Relaxed structures from a DFT study of these cases:
- MoO2Cl2 adsorbed on a full inhibitor layer of phenol (bound by phenol + OH* → C6H5O* + H2O; 3.6 per nm²) on amorphous Al2O3 with 7.2 OH per nm²
- the reaction [C6H5O]* + MoO2Cl2 → Cl* + [C6H5O]MoO2Cl at a full inhibitor layer of phenol (bound by phenol + OH* → C6H5O* + H2O; 3.6 per nm²) on amorphous Al2O3 with 7.2 OH per nm²
- the reaction O-H* + MoO2Cl2 → O-MoO2Cl* + HCl at a full inhibitor layer of phenol (bound by phenol + OH* → C6H5O* + H2O; 3.6 per nm²) on amorphous Al2O3 with 7.2 OH per nm²
- MoO2Cl2 adsorbed on a full inhibitor layer of phenol (bound by phenol + OH* → C6H5O* + H2O; 3.6 per nm²), less one molecule per cell, on amorphous Al2O3 with 7.2 OH per nm²
- the reaction O-H* + MoO2Cl2 → O-MoO2Cl* + HCl at a full inhibitor layer of phenol (bound by phenol + OH* → C6H5O* + H2O; 3.6 per nm²), less one molecule per cell, on amorphous Al2O3 with 7.2 OH per nm²
- the reaction [C6H5O]* + MoO2Cl2 → Cl* + [C6H5O]MoO2Cl at a full inhibitor layer of phenol (bound by phenol + OH* → C6H5O* + H2O; 3.6 per nm²), less one molecule per cell, on amorphous Al2O3 with 7.2 OH per nm²

They can include metastable forms and reference structures, such as a clean host or a free molecule. Learned potentials proposed many of the starting structures, and made any amorphous part.

A slab (Al36C18H26O61), relaxed in r2SCAN+rVV10 with the first 52 atoms held:
141
Lattice="10.3634 0 0 -0.0736 10.699 0 0 0 30" pbc="T T F"
H 0.559 4.656 6
H 9.607 0.713 6.199
H 5.632 10.403 6.731
O 0.467 5.129 6.829
O 9.748 10.666 6.761
H 9.216 6.821 7.071
O 5.081 10.394 7.52
H 5.85 3.325 7.611
H 1.074 0.032 7.696
O 8.667 6.339 7.703
O 9.895 2.857 7.856
O 7.309 9.059 7.923
O 7.394 1.112 8.008
O 5.21 2.731 8.013
O 2.407 3.369 8.13
Al 9.449 4.684 8.081
Al 1.776 5.05 8.104
O 2.843 6.349 8.106
Al 8.641 10.293 8.097
O 1.708 0.529 8.281
Al 1.059 2.227 8.485
Al 5.694 1.061 8.626
O 7.882 4.029 8.639
O 9.609 8.793 8.656
Al 8.473 2.212 8.85
Al 5.698 9.097 8.78
Al 8.071 7.672 8.858
O 3.776 9.044 9.201
Al 3.864 3.176 9.336
O 0.419 4.942 9.326
O 9.387 0.712 9.424
Al 3.141 7.388 9.432
O 4.031 1.361 9.509
O 6.329 7.542 9.528
Al 2.936 10.63 9.5
O 5.972 10.427 9.972
Al 6.879 4.149 10.114
O 0.801 2.328 10.245
O 5.134 4.168 10.174
Al 10.305 8.272 10.16
O 1.593 7.613 10.329
O 9.011 7.104 10.36
O 7.605 2.534 10.503
O 2.728 4.054 10.619
Al 0.226 0.58 10.739
O 4.096 6.629 10.674
Al 0.954 4.024 10.781
O 1.936 10.629 10.955
O 7.274 5.504 11.122
Al 5.875 6.843 11.183
O 9.971 9.604 11.252
Al 4.009 4.947 11.604
Al 5.874 10.116 11.637
Al 8.893 5.922 11.697
O 10.064 4.546 11.951
Al 8.005 1.81 12.091
Al 2.001 7.283 12.085
O 9.726 1.307 12.21
O 6.369 8.454 12.196
O 4.383 10.549 12.502
O 6.871 0.542 12.589
O 2.488 5.662 12.579
O 5.239 5.973 12.618
O 0.289 7.444 12.668
Al 2.546 10.404 12.688
O 4.503 3.589 12.789
Al 10.102 9.144 12.902
O 2.749 8.548 13.072
O 7.601 3.106 13.177
O 2.299 1.439 13.307
O 8.623 5.934 13.496
O 0.889 10.24 13.536
Al 0.369 1.222 13.732
Al 3.515 2.545 13.785
Al 6.01 3.348 13.803
Al 9.708 4.343 13.825
Al 7.083 8.521 13.869
Al 5.392 0.239 14.025
O 8.829 8.615 13.962
Al 2.263 5.424 14.324
Al 5.141 6.166 14.32
O 0.195 2.876 14.385
Al 9.965 7.044 14.437
O 5.068 1.908 14.493
O 0.554 5.517 14.522
O 2.615 3.736 14.763
O 6.5 7.164 14.802
O 6.643 9.994 14.81
H 1.691 3.361 14.908
O 6.033 4.735 14.917
O 3.511 6.595 14.869
Al 2.85 8.361 14.946
O 3.911 9.979 14.921
O 9.413 0.825 14.965
Al 7.647 5.633 15.076
O 1.003 8.023 15.184
O 8.628 4.161 15.333
Al 8.04 10.649 15.734
Al 9.215 2.522 15.754
O 8.86 6.751 15.917
H 3.965 10.207 15.865
H 0.917 8.154 16.141
H 8.551 7.602 16.287
O 7.644 1.588 16.367
O 2.865 8.463 16.737
H 5.507 8.698 16.942
O 8.444 9.379 16.873
H 7.026 1.842 17.055
O 10.098 2.589 17.252
H 0.125 5.18 17.371
C 0.912 3.19 17.492
C 1.015 4.586 17.543
H 1.966 1.335 17.706
C 2.057 2.416 17.713
C 3.528 9.117 17.697
C 4.931 9.208 17.708
C 2.245 5.189 17.786
H 2.315 6.272 17.817
C 3.28 3.027 17.962
C 3.385 4.414 17.99
H 4.15 2.405 18.148
C 9.03 9.384 18.106
H 4.337 4.892 18.188
H 9.315 0.829 18.254
H 9.001 7.234 18.274
H 1.724 9.639 18.725
C 2.804 9.728 18.729
C 5.575 9.922 18.717
H 6.659 9.963 18.731
C 9.376 10.574 18.748
C 9.267 8.167 18.754
C 3.459 10.432 19.725
C 4.848 10.541 19.725
C 9.827 8.151 20.025
C 9.926 10.543 20.024
H 2.949 0.206 20.508
H 5.43 0.388 20.509
H 10.26 0.782 20.502
H 10.005 7.198 20.509
C 10.153 9.336 20.674
H 0.222 9.317 21.666

A slab (Al36C18Cl2H26MoO63), relaxed in r2SCAN+rVV10 with the first 52 atoms held:
146
Lattice="10.3634 0 0 -0.0736 10.699 0 0 0 30" pbc="T T F"
H 0.559 4.656 6
H 9.607 0.713 6.199
H 5.632 10.403 6.731
O 0.467 5.129 6.829
O 9.748 10.666 6.761
H 9.216 6.821 7.071
O 5.081 10.394 7.52
H 5.85 3.325 7.611
H 1.074 0.032 7.696
O 8.667 6.339 7.703
O 9.895 2.857 7.856
O 7.309 9.059 7.923
O 7.394 1.112 8.008
O 5.21 2.731 8.013
O 2.407 3.369 8.13
Al 9.449 4.684 8.081
Al 1.776 5.05 8.104
O 2.843 6.349 8.106
Al 8.641 10.293 8.097
O 1.708 0.529 8.281
Al 1.059 2.227 8.485
Al 5.694 1.061 8.626
O 7.882 4.029 8.639
O 9.609 8.793 8.656
Al 8.473 2.212 8.85
Al 5.698 9.097 8.78
Al 8.071 7.672 8.858
O 3.776 9.044 9.201
Al 3.864 3.176 9.336
O 0.419 4.942 9.326
O 9.387 0.712 9.424
Al 3.141 7.388 9.432
O 4.031 1.361 9.509
O 6.329 7.542 9.528
Al 2.936 10.63 9.5
O 5.972 10.427 9.972
Al 6.879 4.149 10.114
O 0.801 2.328 10.245
O 5.134 4.168 10.174
Al 10.305 8.272 10.16
O 1.593 7.613 10.329
O 9.011 7.104 10.36
O 7.605 2.534 10.503
O 2.728 4.054 10.619
Al 0.226 0.58 10.739
O 4.096 6.629 10.674
Al 0.954 4.024 10.781
O 1.936 10.629 10.955
O 7.274 5.504 11.122
Al 5.875 6.843 11.183
O 9.971 9.604 11.252
Al 4.009 4.947 11.604
Al 5.879 10.112 11.641
Al 8.884 5.937 11.693
O 10.055 4.574 11.912
Al 8.001 1.821 12.091
Al 2.01 7.276 12.086
O 9.702 1.267 12.227
O 6.389 8.451 12.2
O 4.391 10.526 12.52
O 6.858 0.565 12.579
O 2.496 5.647 12.579
O 5.243 5.973 12.617
O 0.301 7.439 12.661
Al 2.551 10.413 12.697
O 4.465 3.595 12.809
Al 10.117 9.136 12.897
O 7.605 3.144 13.144
O 2.734 8.558 13.078
O 2.334 1.423 13.362
O 8.637 5.931 13.499
O 0.859 10.262 13.565
Al 0.369 1.246 13.734
Al 6.01 3.354 13.762
Al 9.71 4.357 13.75
Al 3.514 2.56 13.864
Al 7.114 8.508 13.878
Al 5.424 0.239 14.027
O 8.858 8.608 13.963
O 0.244 2.921 14.18
Al 2.296 5.379 14.319
Al 5.179 6.154 14.325
Al 9.994 7.035 14.434
O 5.099 1.909 14.485
O 0.588 5.512 14.517
O 6.53 7.156 14.823
O 6.711 10.007 14.776
O 6.088 4.72 14.888
O 3.535 6.588 14.861
Al 2.877 8.336 14.945
O 2.802 3.79 14.952
O 3.978 9.928 14.957
Al 7.697 5.604 15.126
O 1.025 8.032 15.175
O 9.44 1.037 15.251
O 8.751 4.154 15.343
H 2.088 3.458 15.637
Al 9.789 2.781 15.85
Al 8.038 10.689 15.796
O 8.913 6.744 15.921
H 4.045 10.153 15.899
H 0.918 8.184 16.125
H 8.602 7.601 16.277
O 1.042 3.048 16.621
O 7.056 1.116 16.736
O 2.855 8.424 16.752
O 8.525 9.337 16.82
H 5.506 8.593 17.004
H 1.11 5.62 17.08
O 9 2.683 17.565
C 1.263 3.622 17.843
C 3.515 8.949 17.77
C 4.921 9.018 17.815
Mo 7.308 2.432 17.944
Cl 4.53 2.105 18.019
Cl 6.62 4.641 17.964
C 1.313 5.011 17.955
H 9.803 0.608 18.146
C 9.001 9.283 18.09
H 8.427 7.222 18.352
C 9.593 10.389 18.704
H 4.641 1.021 18.795
C 8.88 8.091 18.814
H 1.699 9.384 18.82
H 1.437 1.749 18.859
C 2.778 9.46 18.854
C 5.552 9.619 18.895
H 6.634 9.672 18.923
C 1.463 2.827 18.968
C 1.586 5.599 19.184
H 1.631 6.679 19.26
O 7.274 1.814 19.503
C 3.418 10.051 19.926
C 4.814 10.165 19.947
C 10.004 10.319 20.03
C 9.327 8.023 20.126
C 1.717 3.423 20.196
C 1.786 4.808 20.31
H 0.141 0.502 20.494
H 9.232 7.087 20.664
C 9.882 9.136 20.748
H 2.828 10.447 20.746
H 5.322 10.619 20.788
H 1.877 2.8 21.07
H 1.996 5.268 21.268
H 10.219 9.077 21.775

A slab (Al36C18ClH25MoO63), relaxed in r2SCAN+rVV10 with the first 52 atoms held:
144
Lattice="10.3634 0 0 -0.0736 10.699 0 0 0 30" pbc="T T F"
H 0.559 4.656 6
H 9.607 0.713 6.199
H 5.632 10.403 6.731
O 0.467 5.129 6.829
O 9.748 10.666 6.761
H 9.216 6.821 7.071
O 5.081 10.394 7.52
H 5.85 3.325 7.611
H 1.074 0.032 7.696
O 8.667 6.339 7.703
O 9.895 2.857 7.856
O 7.309 9.059 7.923
O 7.394 1.112 8.008
O 5.21 2.731 8.013
O 2.407 3.369 8.13
Al 9.449 4.684 8.081
Al 1.776 5.05 8.104
O 2.843 6.349 8.106
Al 8.641 10.293 8.097
O 1.708 0.529 8.281
Al 1.059 2.227 8.485
Al 5.694 1.061 8.626
O 7.882 4.029 8.639
O 9.609 8.793 8.656
Al 8.473 2.212 8.85
Al 5.698 9.097 8.78
Al 8.071 7.672 8.858
O 3.776 9.044 9.201
Al 3.864 3.176 9.336
O 0.419 4.942 9.326
O 9.387 0.712 9.424
Al 3.141 7.388 9.432
O 4.031 1.361 9.509
O 6.329 7.542 9.528
Al 2.936 10.63 9.5
O 5.972 10.427 9.972
Al 6.879 4.149 10.114
O 0.801 2.328 10.245
O 5.134 4.168 10.174
Al 10.305 8.272 10.16
O 1.593 7.613 10.329
O 9.011 7.104 10.36
O 7.605 2.534 10.503
O 2.728 4.054 10.619
Al 0.226 0.58 10.739
O 4.096 6.629 10.674
Al 0.954 4.024 10.781
O 1.936 10.629 10.955
O 7.274 5.504 11.122
Al 5.875 6.843 11.183
O 9.971 9.604 11.252
Al 4.009 4.947 11.604
Al 5.873 10.119 11.64
Al 8.885 5.937 11.687
O 10.055 4.576 11.909
Al 7.997 1.824 12.094
Al 2.012 7.277 12.09
O 9.698 1.267 12.224
O 6.385 8.454 12.189
O 4.388 10.533 12.525
O 6.855 0.565 12.582
O 2.495 5.646 12.58
O 5.245 5.971 12.616
O 0.304 7.442 12.666
Al 2.547 10.414 12.698
O 4.473 3.597 12.819
Al 10.12 9.137 12.897
O 7.6 3.15 13.144
O 2.732 8.563 13.081
O 2.334 1.423 13.361
O 8.641 5.946 13.489
O 0.853 10.269 13.57
Al 0.36 1.252 13.732
Al 9.709 4.363 13.746
Al 6.014 3.358 13.782
Al 3.522 2.551 13.863
Al 7.115 8.506 13.857
Al 5.427 0.231 14.035
O 8.859 8.62 13.967
O 0.221 2.922 14.176
Al 2.294 5.375 14.323
Al 5.176 6.157 14.324
Al 10.006 7.039 14.446
O 5.109 1.906 14.502
O 0.587 5.51 14.52
O 6.534 7.16 14.804
O 6.722 9.994 14.77
O 2.784 3.773 14.942
O 6.093 4.734 14.904
O 3.536 6.578 14.857
Al 2.882 8.333 14.956
O 4.011 9.907 14.966
Al 7.7 5.626 15.091
O 9.395 1.049 15.241
O 1.027 8.033 15.177
O 8.739 4.173 15.332
H 2.061 3.405 15.583
Al 9.745 2.786 15.848
Al 8.085 10.599 15.774
O 8.912 6.733 15.926
H 4.125 10.067 15.919
H 0.943 8.173 16.133
H 8.644 7.599 16.304
O 1.019 2.923 16.59
O 2.859 8.409 16.746
O 8.693 9.275 16.766
O 7.094 0.841 16.911
H 5.523 8.561 16.951
H 0.522 5.359 17.414
O 8.928 2.77 17.577
H 10.146 0.608 17.789
C 1.42 3.446 17.787
C 3.554 8.892 17.776
C 4.956 8.958 17.788
Cl 5.782 3.75 17.983
C 9.178 9.365 18.034
Mo 7.366 2.157 18.078
C 1.131 4.775 18.098
H 2.415 1.643 18.392
C 9.84 10.509 18.484
H 8.498 7.395 18.562
C 2.191 2.673 18.651
C 8.996 8.292 18.912
H 1.772 9.269 18.889
C 2.85 9.352 18.898
C 5.616 9.506 18.887
H 6.699 9.542 18.893
C 1.625 5.33 19.272
H 1.413 6.368 19.503
O 7.464 1.591 19.655
C 2.673 3.237 19.827
C 10.224 10.617 19.816
C 3.518 9.898 19.979
C 4.91 9.991 19.979
H 0.42 0.828 20.148
C 2.399 4.564 20.14
C 9.415 8.398 20.23
H 3.282 2.634 20.492
C 10.008 9.567 20.697
H 2.947 10.253 20.831
H 5.439 10.418 20.821
H 9.257 7.562 20.903
H 2.79 5.002 21.049
H -0.055 9.651 21.734

A slab (Al36C18Cl2H26MoO63), relaxed in r2SCAN+rVV10 with the first 52 atoms held:
146
Lattice="10.3634 0 0 -0.0736 10.699 0 0 0 30" pbc="T T F"
H 0.559 4.656 6
H 9.607 0.713 6.199
H 5.632 10.403 6.731
O 0.467 5.129 6.829
O 9.748 10.666 6.761
H 9.216 6.821 7.071
O 5.081 10.394 7.52
H 5.85 3.325 7.611
H 1.074 0.032 7.696
O 8.667 6.339 7.703
O 9.895 2.857 7.856
O 7.309 9.059 7.923
O 7.394 1.112 8.008
O 5.21 2.731 8.013
O 2.407 3.369 8.13
Al 9.449 4.684 8.081
Al 1.776 5.05 8.104
O 2.843 6.349 8.106
Al 8.641 10.293 8.097
O 1.708 0.529 8.281
Al 1.059 2.227 8.485
Al 5.694 1.061 8.626
O 7.882 4.029 8.639
O 9.609 8.793 8.656
Al 8.473 2.212 8.85
Al 5.698 9.097 8.78
Al 8.071 7.672 8.858
O 3.776 9.044 9.201
Al 3.864 3.176 9.336
O 0.419 4.942 9.326
O 9.387 0.712 9.424
Al 3.141 7.388 9.432
O 4.031 1.361 9.509
O 6.329 7.542 9.528
Al 2.936 10.63 9.5
O 5.972 10.427 9.972
Al 6.879 4.149 10.114
O 0.801 2.328 10.245
O 5.134 4.168 10.174
Al 10.305 8.272 10.16
O 1.593 7.613 10.329
O 9.011 7.104 10.36
O 7.605 2.534 10.503
O 2.728 4.054 10.619
Al 0.226 0.58 10.739
O 4.096 6.629 10.674
Al 0.954 4.024 10.781
O 1.936 10.629 10.955
O 7.274 5.504 11.122
Al 5.875 6.843 11.183
O 9.971 9.604 11.252
Al 4.009 4.947 11.604
Al 5.879 10.117 11.646
Al 8.891 5.931 11.705
O 10.071 4.559 11.957
Al 7.999 1.81 12.093
Al 1.988 7.276 12.081
O 9.728 1.328 12.186
O 6.371 8.452 12.205
O 4.381 10.535 12.519
O 6.883 0.528 12.6
O 2.474 5.648 12.563
O 5.239 5.973 12.618
O 0.279 7.443 12.669
Al 2.54 10.402 12.677
O 4.483 3.605 12.817
Al 10.099 9.146 12.906
O 2.739 8.543 13.06
O 7.576 3.106 13.165
O 2.302 1.447 13.293
O 8.633 5.944 13.509
O 0.887 10.256 13.518
Al 0.38 1.245 13.691
Al 3.503 2.551 13.806
Al 6.002 3.334 13.818
Al 9.737 4.373 13.827
Al 7.082 8.517 13.885
O 8.828 8.627 13.979
Al 5.348 0.218 14.058
Al 2.274 5.399 14.304
Al 5.151 6.155 14.323
O 0.234 2.899 14.361
O 5.046 1.898 14.496
O 0.577 5.543 14.545
Al 9.96 7.06 14.459
O 2.602 3.723 14.827
O 3.505 6.576 14.834
O 6.509 7.152 14.808
O 6.62 9.988 14.836
O 9.385 0.869 14.866
H 1.653 3.353 14.901
O 6.036 4.723 14.929
Al 2.846 8.335 14.923
O 3.896 9.947 14.955
Al 7.649 5.618 15.093
O 0.985 8.087 15.162
O 8.655 4.158 15.313
Al 8.076 0.062 15.661
Al 9.245 2.531 15.718
O 8.886 6.695 15.931
H 3.962 10.058 15.92
H 0.821 8.393 16.064
O 7.601 1.687 16.252
H 8.599 7.409 16.517
O 3 8.443 16.715
H 7.049 1.907 17.015
O 10.232 2.451 17.15
Cl 8.771 9.567 17.28
H 5.192 7.257 17.416
C 3.058 7.38 17.545
H 3.06 0.439 17.637
H 3.923 2.774 17.704
C 4.303 6.822 17.861
H 0.934 7.249 17.896
H 8.788 4.478 18.029
C 4.033 0.652 18.068
C 4.509 1.96 18.114
C 1.908 6.821 18.111
C 9.854 2.65 18.419
O 7.369 7.005 18.458
H 4.324 9.294 18.611
C 4.698 10.308 18.618
C 5.732 2.219 18.729
C 4.394 5.742 18.727
H 6.108 3.234 18.796
C 9.067 3.752 18.788
H 5.373 5.352 18.981
C 2.006 5.726 18.963
H 0.497 0.895 19.124
C 5.924 10.588 19.215
C 6.491 1.19 19.279
C 3.247 5.183 19.278
C 10.255 1.747 19.412
H 1.104 5.299 19.386
H 7.442 1.39 19.759
O 6.638 9.591 19.805
Mo 7.51 7.954 19.855
H 3.316 4.34 19.956
C 8.68 3.927 20.112
H 8.058 4.774 20.382
Cl 9.691 8.171 20.403
C 9.872 1.939 20.733
C 9.077 3.024 21.093
O 6.792 7.062 21.086
H 10.191 1.229 21.487
H 8.775 3.165 22.123

A slab (Al36C12ClH21O60), relaxed in r2SCAN+rVV10 with the first 52 atoms held:
130
Lattice="10.3634 0 0 -0.0736 10.699 0 0 0 30" pbc="T T F"
H 0.559 4.656 6
H 9.607 0.713 6.199
H 5.632 10.403 6.731
O 0.467 5.129 6.829
O 9.748 10.666 6.761
H 9.216 6.821 7.071
O 5.081 10.394 7.52
H 5.85 3.325 7.611
H 1.074 0.032 7.696
O 8.667 6.339 7.703
O 9.895 2.857 7.856
O 7.309 9.059 7.923
O 7.394 1.112 8.008
O 5.21 2.731 8.013
O 2.407 3.369 8.13
Al 9.449 4.684 8.081
Al 1.776 5.05 8.104
O 2.843 6.349 8.106
Al 8.641 10.293 8.097
O 1.708 0.529 8.281
Al 1.059 2.227 8.485
Al 5.694 1.061 8.626
O 7.882 4.029 8.639
O 9.609 8.793 8.656
Al 8.473 2.212 8.85
Al 5.698 9.097 8.78
Al 8.071 7.672 8.858
O 3.776 9.044 9.201
Al 3.864 3.176 9.336
O 0.419 4.942 9.326
O 9.387 0.712 9.424
Al 3.141 7.388 9.432
O 4.031 1.361 9.509
O 6.329 7.542 9.528
Al 2.936 10.63 9.5
O 5.972 10.427 9.972
Al 6.879 4.149 10.114
O 0.801 2.328 10.245
O 5.134 4.168 10.174
Al 10.305 8.272 10.16
O 1.593 7.613 10.329
O 9.011 7.104 10.36
O 7.605 2.534 10.503
O 2.728 4.054 10.619
Al 0.226 0.58 10.739
O 4.096 6.629 10.674
Al 0.954 4.024 10.781
O 1.936 10.629 10.955
O 7.274 5.504 11.122
Al 5.875 6.843 11.183
O 9.971 9.604 11.252
Al 4.009 4.947 11.604
Al 5.879 10.121 11.642
Al 8.888 5.926 11.704
O 10.071 4.56 11.955
Al 8.003 1.814 12.093
Al 1.997 7.28 12.082
O 9.726 1.313 12.199
O 6.377 8.459 12.199
O 4.381 10.545 12.508
O 6.879 0.54 12.593
O 2.469 5.647 12.556
O 5.24 5.971 12.614
O 0.296 7.457 12.692
Al 2.542 10.404 12.684
O 4.487 3.602 12.812
Al 10.098 9.153 12.905
O 2.749 8.544 13.062
O 7.589 3.112 13.171
O 2.299 1.447 13.295
O 8.645 5.946 13.51
O 0.889 10.249 13.531
Al 0.375 1.235 13.71
Al 3.503 2.552 13.801
Al 6.007 3.342 13.813
Al 9.73 4.374 13.827
Al 7.091 8.533 13.876
Al 5.35 0.233 14.045
O 8.838 8.635 13.989
Al 2.277 5.399 14.296
Al 5.164 6.159 14.32
O 0.221 2.897 14.351
O 5.051 1.908 14.499
Al 9.982 7.066 14.466
O 0.58 5.538 14.554
O 2.596 3.721 14.813
O 3.514 6.572 14.814
O 6.528 7.156 14.778
O 6.618 10.004 14.821
O 9.396 0.859 14.922
H 1.647 3.351 14.882
O 6.048 4.729 14.922
Al 2.869 8.331 14.924
O 3.877 9.987 14.927
Al 7.654 5.632 15.095
O 1.028 8.064 15.222
O 8.664 4.17 15.332
Al 8.066 0.055 15.697
Al 9.256 2.539 15.74
O 8.889 6.723 15.94
H 3.904 10.06 15.897
H 0.933 8.198 16.175
O 7.59 1.703 16.263
H 8.589 7.505 16.431
O 3.126 8.431 16.714
H 7.053 1.969 17.011
O 10.237 2.413 17.159
H 5.677 8.552 17.296
C 3.807 7.506 17.428
Cl 8.487 9.49 17.356
H 9.678 4.984 17.499
C 5.177 7.662 17.659
H 2.099 6.24 17.755
C 3.166 6.362 17.913
C 0.147 3.147 18.247
C 10.165 4.502 18.339
C 5.893 6.676 18.33
H 6.954 6.82 18.515
C 3.886 5.381 18.582
C 5.256 5.527 18.787
H 3.363 4.505 18.949
H 1.071 1.494 19.245
C 0.808 2.542 19.323
H 5.816 4.769 19.32
C 0.098 5.221 19.491
H 10.186 6.269 19.548
C 1.1 3.274 20.465
C 0.746 4.617 20.562
H 1.608 2.789 21.291
H 0.979 5.184 21.454

A molecule (C6ClH5MoO3), relaxed in r2SCAN+rVV10:
16
C6ClH5MoO3
O 0.94 -0.885 0.984
C 0.266 0.082 0.295
C -0.463 -0.225 -0.85
C -1.126 0.796 -1.516
C -1.058 2.104 -1.049
C -0.323 2.393 0.095
C 0.342 1.385 0.776
H -0.513 -1.248 -1.202
H -1.696 0.565 -2.407
H -1.575 2.895 -1.577
H -0.268 3.41 0.463
H 0.917 1.585 1.671
Mo 1.011 -2.746 1.113
O -0.36 -3.419 0.404
O 1.043 -3.181 2.74
Cl 2.864 -3.512 0.061
